Relaxed point defects in BeMg3Li2In2Te8 (P-4)

Each is one defect in a periodic cell, named by the atoms that it adds and removes. Nearby atoms may have rearranged, and its site needn't be the most stable one. Unless it was free, the lattice is the bulk crystal's, which may come from another functional.

One interstitial In atom (Be4In9Li8Mg12Te32, charge +1), relaxed in r2SCAN+rVV10:
65
Lattice="-12.6752 0 0 0 -12.6752 0 -6.3376 -6.3376 12.513" pbc="T T T"
Mg -3.178 -9.523 0.002
Be -12.683 -0.036 0.02
Te -7.612 -1.639 1.297
Te -11.178 -11.25 1.396
Te -4.935 -11.21 1.389
Te -7.726 -7.819 1.404
Te -1.459 -7.782 1.359
Te -4.902 -4.852 1.374
Te -11.248 -4.845 1.387
Te -1.416 -1.508 1.42
In -9.318 -12.887 2.885
In -3.238 -12.745 2.977
Li -6.323 -9.517 3.013
Li -12.82 -9.391 2.978
In -9.447 -6.272 2.963
In -3.18 -6.32 3.001
Li -12.675 -3.2 3.016
Li -6.272 -3.241 3.043
Te -11.09 -14.346 4.62
Te -4.794 -14.342 4.647
Te -7.861 -11.101 4.609
In -11.2 -11.026 4.583
Te -4.771 -7.963 4.604
Te -14.238 -4.72 4.619
Te -7.875 -4.693 4.633
Te -14.356 -11.136 4.683
Te -11.038 -7.854 4.66
Mg -6.3 -6.323 6.246
Mg -9.479 -15.861 6.293
Mg -6.309 -12.704 6.305
Mg -3.202 -9.465 6.293
Mg -12.695 -6.302 6.298
Mg -3.188 -3.224 6.263
Mg -12.774 -12.823 6.405
Mg -9.372 -9.431 6.358
Te -7.957 -14.247 7.924
Te -11.043 -11.111 7.927
Te -4.69 -11.118 7.911
Te -14.294 -7.899 7.908
Te -11.032 -4.783 7.914
Te -4.706 -4.802 7.928
Te -14.376 -14.339 7.989
Te -7.876 -7.851 7.956
In -6.327 -15.856 9.524
Li -15.865 -12.692 9.535
Li -9.485 -12.694 9.531
In -12.673 -9.496 9.53
In -6.287 -9.518 9.542
Li -15.836 -6.355 9.527
Li -9.455 -6.306 9.514
In -12.655 -15.894 9.551
Te -14.15 -17.631 11.142
Te -17.527 -14.112 11.143
Te -11.18 -14.111 11.114
Te -14.133 -11.299 11.086
Te -7.799 -11.257 11.111
Te -11.128 -7.753 11.072
Te -7.795 -17.592 11.161
Te -17.504 -7.76 11.153
Mg -15.798 -15.829 12.508
Be -18.999 -12.671 12.508
Be -12.648 -12.688 12.507
Mg -15.829 -9.568 12.455
Mg -9.482 -9.514 12.493
Be -12.616 -6.367 12.469

One interstitial In atom (Be4In9Li8Mg12Te32, charge +2, atomic moments summing to 0.6 μB), relaxed in r2SCAN+rVV10:
65
Lattice="-12.6752 0 0 0 -12.6752 0 -6.3376 -6.3376 12.513" pbc="T T T"
Be -12.691 -0.042 0.037
Te -1.474 -7.77 1.336
Te -7.573 -1.677 1.292
Te -4.924 -11.203 1.396
Te -7.701 -7.834 1.392
Te -11.254 -4.856 1.397
Te -4.906 -4.849 1.378
Te -1.395 -1.528 1.423
Te -11.175 -11.239 1.462
In -9.283 -12.908 2.831
In -3.206 -12.747 2.948
In -9.447 -6.313 2.927
Li -6.331 -9.524 3.028
Li -12.855 -9.36 2.957
In -3.183 -6.317 2.995
Li -12.656 -3.191 3.042
Li -6.263 -3.259 3.092
Te -11.085 -14.252 4.628
Te -7.948 -11.096 4.613
In -11.202 -11.036 4.577
Te -4.763 -7.973 4.601
Te -14.228 -4.728 4.614
Te -7.934 -4.721 4.637
Te -4.776 -14.292 4.65
Te -14.275 -11.133 4.688
Te -11.05 -7.944 4.657
Mg -6.296 -6.319 6.233
Mg -3.198 -3.235 6.247
Mg -9.488 -15.844 6.305
Mg -6.33 -12.694 6.316
Mg -15.86 -9.451 6.296
Mg -12.714 -6.32 6.301
Mg -9.338 -9.377 6.405
Mg -12.842 -12.869 6.457
Te -11.066 -11.113 7.829
Te -7.949 -14.256 7.926
Te -4.695 -11.101 7.898
Te -14.308 -7.886 7.92
Te -11.043 -4.784 7.897
Te -4.708 -4.804 7.918
Te -14.422 -14.375 8.024
Te -7.858 -7.81 7.989
In -6.315 -15.866 9.527
Li -15.885 -12.678 9.538
Li -9.478 -12.687 9.499
In -12.681 -9.486 9.518
Li -15.844 -6.341 9.535
Li -9.464 -6.278 9.528
In -12.663 -15.912 9.559
In -6.273 -9.498 9.552
Te -17.525 -14.114 11.145
Te -11.182 -14.103 11.084
Te -14.119 -11.303 11.07
Te -7.793 -11.249 11.092
Te -11.12 -7.766 11.066
Te -14.152 -17.646 11.163
Te -7.783 -17.592 11.175
Te -17.488 -7.746 11.178
Mg -9.523 -15.852 12.493
Mg -15.79 -15.816 12.504
Be -19.002 -12.668 12.496
Be -12.635 -12.685 12.497
Mg -15.826 -9.588 12.453
Mg -9.478 -9.528 12.492
Be -12.6 -6.372 12.472

Te in place of one Li atom (Be4In8Li7Mg12Te33, charge +1), relaxed in r2SCAN+rVV10:
64
Lattice="-12.6752 0 0 0 -12.6752 0 -6.3376 -6.3376 12.513" pbc="T T T"
Mg -3.129 -9.415 0.016
Te -11.107 -11.368 1.315
Te -4.943 -11.137 1.341
Te -11.284 -4.788 1.329
Te -4.931 -4.819 1.338
Te -7.744 -7.784 1.388
Te -1.361 -7.763 1.375
Te -7.68 -1.546 1.351
Te -1.457 -1.505 1.382
In -3.35 -12.792 2.877
In -3.142 -6.296 2.887
In -9.454 -6.181 2.878
Li -6.339 -9.496 3.001
Li -12.681 -3.169 3
Li -6.318 -3.215 2.992
In -9.359 -12.824 3.062
Te -12.21 -10.152 3.714
Te -4.759 -7.914 4.518
Te -11.101 -14.345 4.607
Te -4.871 -14.32 4.634
Te -7.896 -11.032 4.6
Te -7.892 -4.67 4.616
Te -14.299 -4.644 4.567
Te -10.93 -7.673 4.793
Te -14.551 -11.424 4.903
Mg -6.309 -6.333 6.2
Mg -3.191 -15.809 6.253
Mg -6.351 -12.632 6.287
Mg -9.487 -9.535 6.276
Mg -3.251 -9.378 6.254
Mg -12.816 -6.199 6.286
Mg -9.52 -3.195 6.291
Mg -12.555 -12.77 6.36
Te -7.931 -7.879 7.846
Te -14.291 -14.275 7.926
Te -7.98 -14.228 7.887
Te -11.031 -11.089 7.934
Te -4.688 -11.069 7.884
Te -14.324 -7.875 7.885
Te -11.084 -4.786 7.918
Te -4.716 -4.769 7.871
In -6.346 -15.85 9.478
Li -15.845 -12.677 9.471
Li -9.504 -12.694 9.523
In -12.696 -9.485 9.499
In -6.344 -9.476 9.473
Li -15.867 -6.309 9.495
Li -9.481 -6.347 9.463
In -12.693 -15.863 9.552
Te -14.217 -17.583 11.148
Te -7.862 -17.557 11.109
Te -17.558 -14.071 11.071
Te -11.207 -14.085 11.116
Te -14.184 -11.241 11.08
Te -7.828 -11.22 11.066
Te -17.56 -7.713 11.104
Te -11.208 -7.712 11.063
Mg -9.542 -9.497 12.424
Be -6.464 -6.375 12.449
Be -12.681 -18.994 12.487
Mg -15.838 -15.724 12.47
Be -12.679 -12.641 12.473
Be -6.373 -12.641 12.46
Mg -15.848 -9.471 12.457

Te in place of one Li atom (Be4In8Li7Mg12Te33, charge +3), relaxed in r2SCAN+rVV10:
64
Lattice="-12.6752 0 0 0 -12.6752 0 -6.3376 -6.3376 12.513" pbc="T T T"
Te -11.11 -11.317 1.242
Te -1.537 -7.718 1.302
Te -4.984 -11.178 1.385
Te -7.687 -7.828 1.386
Te -11.257 -4.83 1.381
Te -4.911 -4.839 1.354
Te -7.748 -1.504 1.382
Te -1.418 -1.503 1.39
In -3.319 -12.806 2.867
In -9.36 -6.198 2.864
Te -12.654 -9.531 3.043
Li -6.34 -9.515 3.021
Li -12.667 -3.168 2.997
Li -6.327 -3.189 3.022
In -9.388 -12.777 3.119
In -3.296 -6.22 3.128
Te -11.143 -14.307 4.61
Te -4.803 -14.31 4.648
Te -7.89 -11.016 4.625
Te -4.812 -7.972 4.613
Te -14.228 -4.673 4.605
Te -14.447 -11.228 4.741
Te -10.956 -7.739 4.734
Te -7.887 -4.699 4.656
Mg -15.846 -15.836 6.27
Mg -9.527 -15.837 6.263
Mg -6.335 -12.65 6.28
Mg -9.461 -9.571 6.34
Mg -3.24 -9.389 6.342
Mg -6.344 -6.346 6.29
Mg -12.592 -12.742 6.366
Mg -12.797 -6.242 6.367
Te -14.314 -14.243 7.911
Te -7.975 -14.226 7.868
Te -11.047 -11.105 7.936
Te -4.675 -11.12 7.907
Te -14.314 -7.889 7.946
Te -7.968 -7.899 7.921
Te -11.031 -4.791 7.901
Te -4.698 -4.786 7.884
In -6.345 -15.844 9.433
In -12.672 -15.856 9.492
Li -15.814 -12.668 9.518
Li -9.478 -12.691 9.496
In -12.678 -9.504 9.539
In -6.329 -9.521 9.49
Li -9.523 -6.363 9.516
Li -15.878 -6.328 9.52
Te -14.162 -17.609 11.097
Te -7.83 -17.577 11.074
Te -17.528 -14.108 11.068
Te -11.182 -14.083 11.083
Te -14.152 -11.26 11.124
Te -7.801 -11.287 11.116
Te -11.198 -7.751 11.123
Te -17.556 -7.748 11.12
Mg -9.607 -15.94 12.404
Mg -15.734 -15.734 12.391
Be -18.887 -12.633 12.436
Be -6.464 -6.392 12.427
Be -12.651 -12.676 12.483
Mg -15.841 -9.498 12.473
Mg -9.493 -9.508 12.46
Be -12.69 -6.346 12.498

Te in place of one Li atom (Be4In8Li7Mg12Te33, charge -1), relaxed in r2SCAN+rVV10:
64
Lattice="-12.6752 0 0 0 -12.6752 0 -6.3376 -6.3376 12.513" pbc="T T T"
Mg -9.549 -9.466 0.012
Be -12.654 -6.331 0.01
Mg -3.062 -9.451 0.074
Te -4.985 -11.143 1.314
Te -1.417 -1.525 1.265
Te -7.798 -1.414 1.342
Te -11.342 -11.064 1.415
Te -7.751 -7.804 1.4
Te -11.235 -4.805 1.391
Te -4.88 -4.843 1.359
Te -1.262 -7.836 1.468
In -3.54 -13.072 2.664
Li -6.555 -3.312 2.81
In -9.561 -12.57 2.934
In -3.072 -6.324 2.943
In -9.504 -6.309 3.008
Li -12.667 -3.112 3.019
Li -6.311 -9.472 3.053
Te -5.084 -14.584 4.547
Te -11.121 -14.193 4.606
Te -7.917 -11.008 4.61
Te -13.284 -10.13 4.632
Te -4.666 -7.941 4.596
Te -14.228 -4.653 4.621
Te -7.904 -4.704 4.641
Te -11.084 -7.872 4.688
Te -2.602 -12.113 5.049
Mg -15.804 -15.701 6.21
Mg -9.495 -15.744 6.224
Mg -6.236 -12.594 6.188
Mg -12.556 -12.397 6.215
Mg -15.582 -9.41 6.173
Mg -6.234 -6.304 6.232
Mg -9.476 -9.447 6.296
Mg -12.671 -6.256 6.31
Te -7.909 -14.149 7.839
Te -14.158 -14.166 7.867
Te -4.66 -10.947 7.852
Te -7.903 -7.819 7.879
Te -10.99 -4.7 7.894
Te -4.645 -4.688 7.867
Te -10.902 -11.061 8.047
Te -14.313 -7.759 8.009
Li -15.815 -12.628 9.413
In -12.647 -15.806 9.516
In -6.314 -15.779 9.465
In -12.666 -9.455 9.496
In -6.332 -9.475 9.513
Li -9.483 -6.306 9.484
Li -9.452 -12.745 9.565
Li -15.903 -6.246 9.563
Te -14.192 -17.506 11.095
Te -7.809 -17.527 11.078
Te -17.492 -14.031 11.068
Te -7.79 -11.281 11.095
Te -14.14 -11.231 11.1
Te -17.542 -7.709 11.133
Te -11.194 -7.7 11.104
Te -11.154 -14.111 11.172
Be -12.724 -18.951 12.443
Mg -9.508 -9.537 12.391
Be -18.982 -18.911 12.493
Be -12.657 -12.666 12.506
Mg -15.844 -9.478 12.473

Te in place of one Li atom (Be4In8Li7Mg12Te33, charge -3, atomic moments summing to 1.1 μB), loosely relaxed in r2SCAN+rVV10:
64
Lattice="-12.6752 0 0 0 -12.6752 0 -6.3376 -6.3376 12.513" pbc="T T T"
Mg -3.23 -3.222 -0.001
Mg -9.654 -9.554 0.062
Te -7.73 -7.9 1.251
Te -4.932 -4.981 1.321
Te -11.427 -4.913 1.26
Te -7.838 -1.507 1.312
Te -11.451 -11.167 1.416
Te -4.936 -11.246 1.376
Te -1.397 -8.011 1.355
Te -1.489 -1.516 1.38
In -8.814 -5.521 2.401
Li -6.269 -3.132 2.755
In -9.636 -12.672 3.012
Li -6.396 -9.55 2.965
In -3.13 -6.489 3.007
Li -12.718 -3.247 2.956
In -3.15 -12.653 3.066
Te -11.791 -8.579 4.514
Te -4.814 -14.324 4.576
Te -14.183 -10.975 4.568
Te -7.951 -10.991 4.632
Te -4.901 -8.073 4.648
Te -14.222 -4.733 4.63
Te -11.243 -14.431 4.652
Te -9.758 -6.589 4.831
Te -7.401 -4.287 4.889
Mg -9.702 -9.444 6.13
Mg -12.673 -6.504 6.145
Mg -12.77 -12.726 6.234
Mg -6.442 -12.703 6.21
Mg -3.217 -9.571 6.242
Mg -9.597 -3.303 6.241
Mg -3.225 -3.254 6.227
Mg -6.429 -6.453 6.302
Te -14.413 -14.274 7.892
Te -8.06 -14.266 7.886
Te -11.098 -11.179 7.874
Te -4.765 -11.198 7.875
Te -14.413 -7.91 7.922
Te -11.176 -4.856 7.933
Te -4.702 -4.881 7.934
Te -8.059 -8.025 7.951
In -6.391 -15.905 9.441
In -12.746 -9.554 9.449
In -12.768 -15.892 9.504
Li -15.905 -12.71 9.504
Li -9.543 -12.677 9.455
In -6.384 -9.581 9.527
Li -9.576 -6.398 9.487
Li -15.876 -6.379 9.596
Te -7.879 -17.665 11.044
Te -17.586 -14.157 11.048
Te -11.151 -14.164 10.996
Te -14.183 -11.321 11.074
Te -7.913 -11.317 11.098
Te -17.584 -7.809 11.114
Te -11.245 -7.819 11.085
Te -14.234 -17.604 11.172
Be -12.633 -12.808 12.388
Mg -9.522 -15.901 12.481
Be -6.461 -12.815 12.458
Mg -15.922 -9.601 12.506
Be -12.719 -6.389 12.496
Be -6.375 -6.356 12.505

Te in place of one Li atom (Be4In8Li7Mg12Te33, charge -2, atomic moments summing to 0.6 μB), relaxed in r2SCAN+rVV10:
64
Lattice="-12.6752 0 0 0 -12.6752 0 -6.3376 -6.3376 12.513" pbc="T T T"
Mg -9.649 -9.572 0.049
Te -7.707 -7.862 1.242
Te -11.249 -4.811 1.232
Te -4.893 -4.925 1.333
Te -7.785 -1.479 1.323
Te -4.919 -11.201 1.354
Te -11.452 -11.138 1.442
Te -1.3 -7.972 1.367
Te -1.456 -1.505 1.363
In -9.113 -5.924 2.625
Li -6.115 -3.007 2.762
In -9.634 -12.68 2.996
In -3.167 -12.666 2.998
Li -6.383 -9.548 2.982
In -3.101 -6.483 2.994
Li -12.691 -3.231 2.959
Te -7.6 -4.395 4.527
Te -11.25 -14.401 4.647
Te -4.778 -14.28 4.621
Te -7.973 -10.985 4.606
Te -4.896 -8.052 4.633
Te -14.18 -4.737 4.618
Te -14.293 -11.081 4.689
Te -12.039 -8.833 4.657
Te -10.042 -6.849 5.028
Mg -6.448 -12.663 6.2
Mg -9.756 -9.58 6.185
Mg -12.79 -6.551 6.21
Mg -6.513 -6.432 6.182
Mg -9.606 -3.315 6.175
Mg -3.179 -3.249 6.205
Mg -12.753 -12.765 6.302
Mg -3.278 -9.543 6.289
Te -8.044 -14.315 7.806
Te -4.79 -4.859 7.795
Te -14.412 -14.297 7.926
Te -4.783 -11.199 7.902
Te -8.071 -8.033 7.906
Te -11.185 -4.845 7.905
Te -11.076 -11.258 7.972
Te -14.467 -7.925 8.005
In -6.379 -15.894 9.42
In -12.718 -15.859 9.519
Li -15.87 -12.683 9.499
Li -9.431 -12.732 9.506
In -12.706 -9.54 9.459
In -6.372 -9.537 9.505
Li -9.555 -6.374 9.45
Li -15.928 -6.261 9.548
Te -7.873 -17.637 11.033
Te -17.536 -14.159 11.023
Te -11.133 -14.132 11.053
Te -14.164 -11.292 11.08
Te -7.814 -11.295 11.136
Te -11.211 -7.789 11.072
Te -17.592 -7.737 11.082
Te -14.211 -17.574 11.162
Be -12.599 -12.707 12.406
Mg -15.828 -9.45 12.383
Be -6.369 -18.984 12.502
Mg -9.453 -15.853 12.499
Be -6.35 -12.804 12.468
Mg -9.535 -9.543 12.482
Be -12.696 -6.366 12.478

Te in place of one Mg atom (Be4In8Li8Mg11Te33, charge +2), loosely relaxed in r2SCAN+rVV10:
64
Lattice="-12.6752 0 0 0 -12.6752 0 -6.3376 -6.3376 12.513" pbc="T T T"
Te -9.499 -9.513 0.042
Be -6.295 -12.708 0.087
Be -12.72 -6.302 0.102
Te -4.907 -11.182 1.402
Te -1.433 -7.826 1.41
Te -11.246 -4.841 1.396
Te -4.906 -4.84 1.393
Te -7.77 -1.488 1.401
Te -1.427 -1.494 1.397
Te -11.414 -11.333 1.505
Te -7.608 -7.657 1.51
In -3.168 -12.679 3.015
In -3.172 -6.326 3.021
Li -12.678 -3.172 3.009
Li -6.332 -3.172 3.009
In -9.465 -12.737 3.088
Li -6.297 -9.559 3.051
Li -12.714 -9.444 3.059
In -9.562 -6.267 3.091
Te -11.136 -14.319 4.636
Te -4.781 -14.301 4.597
Te -14.236 -11.045 4.608
Te -7.909 -11.034 4.63
Te -11.108 -7.973 4.637
Te -4.771 -7.967 4.615
Te -14.231 -4.706 4.604
Te -7.876 -4.697 4.64
Mg -6.318 -12.673 6.239
Mg -12.689 -6.33 6.247
Mg -3.172 -3.168 6.212
Mg -9.504 -15.841 6.262
Mg -12.669 -12.644 6.254
Mg -15.842 -9.511 6.255
Mg -9.508 -9.508 6.287
Mg -6.34 -6.37 6.258
Te -14.331 -14.217 7.854
Te -7.967 -14.212 7.887
Te -11.039 -11.121 7.914
Te -4.696 -11.135 7.898
Te -14.311 -7.883 7.888
Te -7.973 -7.897 7.911
Te -11.034 -4.792 7.893
Te -4.685 -4.792 7.86
In -6.414 -15.948 9.392
In -12.609 -15.744 9.392
Li -9.498 -12.678 9.516
Li -15.775 -12.641 9.485
In -12.678 -9.494 9.471
In -6.337 -9.522 9.471
Li -15.916 -6.393 9.472
Li -9.513 -6.356 9.519
Te -14.059 -17.672 10.989
Te -17.623 -14.043 11.014
Te -7.838 -17.599 11.115
Te -11.184 -14.09 11.113
Te -7.79 -11.283 11.111
Te -14.151 -11.228 11.102
Te -17.543 -7.782 11.1
Te -11.219 -7.745 11.116
Be -12.612 -12.59 12.43
Be -6.398 -6.42 12.431
Mg -9.508 -15.841 12.51
Mg -15.842 -9.5 12.495
Mg -9.498 -9.51 12.497

Te in place of one Mg atom (Be4In8Li8Mg11Te33, charge +1, atomic moments summing to 0.6 μB), loosely relaxed in r2SCAN+rVV10:
64
Lattice="-12.6752 0 0 0 -12.6752 0 -6.3376 -6.3376 12.513" pbc="T T T"
Mg -3.174 -9.516 0.001
Be -0.052 -6.318 0.034
Be -6.254 -0.071 0.072
Te -9.175 -9.807 0.324
Te -11.481 -11.391 1.433
Te -4.915 -11.19 1.419
Te -1.459 -7.809 1.407
Te -11.266 -4.831 1.38
Te -4.889 -4.781 1.406
Te -7.781 -1.491 1.391
Te -1.453 -1.522 1.422
Te -7.512 -7.575 1.485
In -9.549 -12.73 3.027
In -3.168 -12.675 3.033
Li -12.701 -9.477 2.994
Li -6.314 -9.51 3.042
In -9.526 -6.272 3.009
In -3.197 -6.324 3.023
Li -12.673 -3.183 3.029
Li -6.354 -3.154 3.028
Te -4.783 -14.297 4.62
Te -7.938 -11.05 4.573
Te -14.233 -11.026 4.613
Te -11.108 -7.961 4.571
Te -4.774 -7.955 4.65
Te -14.256 -4.7 4.612
Te -7.897 -4.702 4.637
Te -11.138 -14.332 4.66
Mg -6.355 -12.661 6.226
Mg -9.516 -9.505 6.224
Mg -12.684 -6.33 6.213
Mg -9.492 -15.842 6.277
Mg -12.685 -12.652 6.253
Mg -15.837 -9.498 6.272
Mg -6.341 -6.333 6.278
Mg -3.188 -3.175 6.251
Te -14.347 -14.203 7.88
Te -7.956 -14.221 7.892
Te -11.045 -11.101 7.879
Te -4.701 -11.142 7.878
Te -14.309 -7.853 7.892
Te -7.986 -7.91 7.873
Te -11.055 -4.785 7.886
Te -4.717 -4.758 7.91
In -12.616 -15.727 9.412
In -6.36 -9.548 9.445
In -6.352 -15.841 9.515
Li -15.846 -12.675 9.543
Li -9.5 -12.669 9.474
In -12.673 -9.478 9.457
Li -15.93 -6.367 9.498
Li -9.511 -6.351 9.483
Te -13.995 -17.713 11.008
Te -7.863 -17.597 11.089
Te -11.163 -14.069 11.106
Te -17.588 -14.043 11.136
Te -7.828 -11.27 11.09
Te -14.142 -11.214 11.073
Te -17.577 -7.802 11.079
Te -11.177 -7.764 11.101
Be -12.578 -12.524 12.428
Be -6.461 -6.458 12.419
Mg -15.852 -9.506 12.477
Mg -9.484 -9.51 12.489

Te in place of one Be atom (Be3In8Li8Mg12Te33, charge +1, atomic moments summing to 0.6 μB), relaxed in r2SCAN+rVV10:
64
Lattice="-12.6752 0 0 0 -12.6752 0 -6.3376 -6.3376 12.513" pbc="T T T"
Mg -3.182 -9.454 0.014
Be -6.318 -6.356 0.013
Mg -9.418 -3.26 0.03
Te -12.26 -0.441 0.38
Te -4.935 -11.179 1.37
Te -7.732 -7.796 1.415
Te -1.431 -7.764 1.384
Te -4.961 -4.863 1.41
Te -11.266 -4.834 1.393
Te -7.794 -1.425 1.385
Te -10.983 -10.787 1.663
Te -1.792 -1.889 1.721
Li -6.311 -9.489 2.999
In -9.521 -6.333 2.999
In -3.164 -6.289 3.014
Li -6.398 -3.165 2.976
In -3.339 -12.66 3.088
In -9.363 -12.57 3.118
Li -12.825 -9.39 3.104
Li -12.608 -3.274 3.157
Te -4.865 -14.369 4.65
Te -11.096 -14.209 4.569
Te -14.269 -11.099 4.588
Te -11.118 -7.958 4.619
Te -4.772 -7.943 4.597
Te -7.931 -4.699 4.604
Te -7.778 -10.971 4.719
Te -14.245 -4.747 4.707
Mg -9.542 -15.815 6.206
Mg -3.181 -9.512 6.202
Mg -6.34 -6.318 6.217
Mg -15.852 -15.83 6.275
Mg -12.675 -12.665 6.262
Mg -6.35 -12.729 6.29
Mg -9.522 -9.489 6.26
Mg -12.654 -6.36 6.292
Te -4.634 -11.213 7.831
Te -14.291 -14.231 7.887
Te -8.068 -14.19 7.88
Te -11.057 -11.096 7.891
Te -14.322 -7.924 7.857
Te -7.957 -7.882 7.871
Te -11.022 -4.766 7.875
Te -4.78 -4.722 7.878
In -6.388 -9.658 9.304
Li -15.735 -6.164 9.347
In -12.637 -15.828 9.47
In -6.411 -15.773 9.454
Li -15.812 -12.7 9.528
Li -9.538 -12.647 9.527
In -12.712 -9.512 9.483
Li -9.53 -6.371 9.473
Te -17.198 -8.037 10.706
Te -7.925 -17.506 11.031
Te -14.14 -17.56 11.085
Te -17.571 -14.065 11.073
Te -11.192 -14.085 11.113
Te -14.117 -11.297 11.114
Te -7.809 -11.234 11.09
Te -11.24 -7.738 11.071
Mg -15.738 -15.697 12.382
Mg -9.667 -9.599 12.379
Be -12.69 -18.999 12.496
Be -19.005 -12.653 12.502

Te in place of one In atom (Be4In7Li8Mg12Te33, charge +3), loosely relaxed in r2SCAN+rVV10:
64
Lattice="-12.6752 0 0 0 -12.6752 0 -6.3376 -6.3376 12.513" pbc="T T T"
Be -12.593 -12.653 0.008
Be -6.779 -12.647 0.077
Mg -3.053 -3.104 0.163
Te -4.662 -11.565 1.119
Te -7.808 -7.628 1.201
Te -11.268 -4.841 1.349
Te -11.254 -11.153 1.412
Te -1.412 -7.803 1.41
Te -4.881 -4.789 1.416
Te -7.868 -1.542 1.503
Te -1.203 -1.526 1.473
Li -6.498 -9.398 2.837
Li -12.682 -9.5 2.984
In -3.174 -6.352 3.01
In -9.517 -6.26 2.989
In -2.99 -12.874 3.113
In -9.598 -12.652 3.061
Li -12.59 -3.266 3.137
Li -6.34 -3.191 3.055
Te -7.827 -11.067 4.535
Te -11.058 -8.007 4.542
Te -4.865 -7.996 4.527
Te -4.751 -14.348 4.64
Te -14.271 -10.992 4.593
Te -7.932 -4.696 4.639
Te -11.135 -14.27 4.729
Te -14.241 -4.804 4.686
Mg -12.92 -12.786 6.197
Mg -6.298 -12.668 6.242
Mg -3.322 -9.562 6.177
Mg -9.429 -9.517 6.156
Mg -6.452 -6.409 6.245
Mg -12.512 -6.346 6.193
Mg -9.512 -15.846 6.308
Mg -3.195 -3.26 6.285
Te -11.099 -11.264 7.756
Te -14.266 -7.958 7.829
Te -4.754 -4.882 7.843
Te -7.937 -14.218 7.864
Te -4.737 -11.092 7.927
Te -8.091 -7.932 7.94
Te -11.05 -4.789 7.942
Te -14.399 -14.294 7.952
In -6.28 -15.836 9.45
Te -12.54 -9.525 9.412
In -12.689 -15.853 9.51
Li -15.896 -12.677 9.48
Li -9.45 -12.706 9.531
In -6.385 -9.488 9.509
Li -15.858 -6.343 9.512
Li -9.45 -6.229 9.545
Te -7.709 -17.585 11.091
Te -14.295 -17.51 11.118
Te -11.137 -14.14 11.095
Te -17.586 -14.028 11.083
Te -14.069 -11.282 11.073
Te -7.886 -11.197 11.127
Te -17.528 -7.75 11.07
Te -11.04 -7.219 11.627
Mg -9.351 -15.807 12.409
Mg -15.952 -15.752 12.495
Be -12.457 -12.644 12.493
Be -6.398 -12.642 12.495
Mg -15.905 -9.464 12.496

Te in place of one In atom (Be4In7Li8Mg12Te33, charge +1), relaxed in r2SCAN+rVV10:
64
Lattice="-12.6752 0 0 0 -12.6752 0 -6.3376 -6.3376 12.513" pbc="T T T"
Be -0.002 -12.671 0.002
Be -6.289 -6.379 0.044
Be -12.672 -6.339 0
Mg -3.134 -3.193 0.029
Mg -9.543 -3.121 0.037
Be -6.397 -12.626 0.056
Te -11.258 -11.19 1.392
Te -4.914 -11.181 1.397
Te -7.77 -7.829 1.394
Te -1.413 -7.821 1.391
Te -11.255 -4.853 1.393
Te -4.915 -4.849 1.402
Te -7.758 -1.484 1.421
Te -1.413 -1.478 1.402
In -9.52 -12.664 3.007
In -3.18 -12.688 3.002
Li -12.673 -9.511 2.997
Li -6.328 -9.488 3.024
In -9.503 -6.325 3.003
In -3.157 -6.342 2.994
Li -12.68 -3.179 3.009
Li -6.332 -3.177 3.03
Te -11.1 -14.327 4.604
Te -4.776 -14.301 4.62
Te -7.878 -11.063 4.605
Te -14.243 -11.045 4.593
Te -11.113 -7.967 4.594
Te -4.77 -7.939 4.62
Te -14.257 -4.703 4.614
Te -7.902 -4.714 4.621
Mg -12.739 -12.75 6.174
Mg -9.458 -9.474 6.192
Mg -3.209 -9.55 6.208
Mg -12.614 -6.278 6.191
Mg -6.331 -12.681 6.261
Mg -6.346 -6.333 6.261
Mg -9.495 -3.17 6.26
Mg -3.186 -3.171 6.26
Te -10.958 -11.244 7.743
Te -14.374 -7.803 7.793
Te -14.315 -14.244 7.897
Te -7.958 -14.241 7.892
Te -4.707 -11.111 7.899
Te -7.975 -7.905 7.894
Te -11.04 -4.77 7.902
Te -4.718 -4.776 7.895
In -12.677 -15.842 9.503
In -6.34 -15.846 9.509
Li -15.876 -12.707 9.48
Li -9.47 -12.712 9.535
Te -12.655 -9.518 9.455
In -6.341 -9.505 9.499
Li -15.879 -6.304 9.544
Li -9.475 -6.313 9.48
Te -14.167 -17.583 11.117
Te -7.819 -17.592 11.118
Te -17.537 -14.094 11.114
Te -11.188 -14.099 11.113
Te -7.813 -11.253 11.112
Te -17.544 -7.754 11.111
Te -14.231 -11.338 11.211
Te -11.135 -7.643 11.22
Mg -15.861 -15.845 12.504
Mg -9.495 -15.841 12.505
